Relaxed structures: Cu(001) on NaCl(001) (rock salt structure)

The metal film is strained to fit the substrate, and the learned potential PET-MAD placed it. DFT then relaxed the substrate's upper half and the film's two nearest planes, with the rest of the film rigid.

The substrate's slab alone (15 Cl and 15 Na atoms), relaxed in r2SCAN+rVV10:
30
Lattice="3.9366 7.8732 0 -7.8732 3.9366 0 0 0 25.0224" pbc="T T F"
Cl -7.872 3.937 5.5
Cl -3.935 3.937 5.5
Cl 0.001 3.937 5.5
Cl -3.935 7.873 5.5
Cl 0.001 7.873 5.5
Na -1.966 1.969 5.595
Na -5.903 5.905 5.595
Na -1.966 5.905 5.595
Na 1.97 5.905 5.595
Na -1.966 9.842 5.595
Na 0 0 8.342
Cl -1.968 1.968 8.342
Na -3.937 3.937 8.342
Na 0 3.937 8.342
Cl -5.905 5.905 8.342
Cl -1.968 5.905 8.342
Cl 1.968 5.905 8.342
Na -3.937 7.873 8.342
Na 0 7.873 8.342
Cl -1.968 9.841 8.342
Na -1.956 1.976 11.089
Na -5.893 5.913 11.089
Na -1.956 5.913 11.089
Na 1.98 5.913 11.089
Na -1.956 9.849 11.089
Cl -7.863 3.943 11.181
Cl -3.926 3.943 11.181
Cl 0.01 3.943 11.181
Cl -3.926 7.88 11.181
Cl 0.01 7.88 11.181

The strained film alone (52 Cu atoms), relaxed in r2SCAN+rVV10:
52
Lattice="3.9366 7.8732 0 -7.8732 3.9366 0 0 0 25.0224" pbc="T T F"
Cu -0.414 2.377 13.268
Cu -3.745 3.285 13.268
Cu 1.706 3.588 13.268
Cu -7.076 4.194 13.268
Cu -1.625 4.497 13.268
Cu -4.956 5.405 13.268
Cu 0.495 5.708 13.268
Cu -2.836 6.616 13.268
Cu 2.614 6.919 13.268
Cu -0.717 7.827 13.268
Cu -4.047 8.736 13.268
Cu 1.403 9.039 13.268
Cu -1.928 9.947 13.268
Cu -0.867 0.712 15.078
Cu -2.078 2.832 15.078
Cu -5.409 3.74 15.078
Cu 0.041 4.043 15.078
Cu -3.29 4.951 15.078
Cu 2.161 5.254 15.078
Cu -6.621 5.86 15.078
Cu -1.17 6.162 15.078
Cu -4.501 7.071 15.078
Cu 0.95 7.374 15.078
Cu -2.381 8.282 15.078
Cu -0.262 9.493 15.078
Cu -3.592 10.402 15.078
Cu -0.413 2.378 16.948
Cu -3.744 3.286 16.948
Cu 1.707 3.589 16.948
Cu -7.075 4.195 16.948
Cu -1.624 4.497 16.948
Cu -4.955 5.406 16.948
Cu 0.496 5.709 16.948
Cu -2.835 6.617 16.948
Cu 2.615 6.92 16.948
Cu -0.716 7.828 16.948
Cu -4.047 8.737 16.948
Cu 1.404 9.04 16.948
Cu -1.927 9.948 16.948
Cu -0.867 0.712 18.728
Cu -2.078 2.832 18.728
Cu -5.409 3.74 18.728
Cu 0.041 4.043 18.728
Cu -3.29 4.952 18.728
Cu 2.161 5.254 18.728
Cu -6.62 5.86 18.728
Cu -1.17 6.163 18.728
Cu -4.501 7.071 18.728
Cu 0.95 7.374 18.728
Cu -2.381 8.283 18.728
Cu -0.261 9.494 18.728
Cu -3.592 10.402 18.728
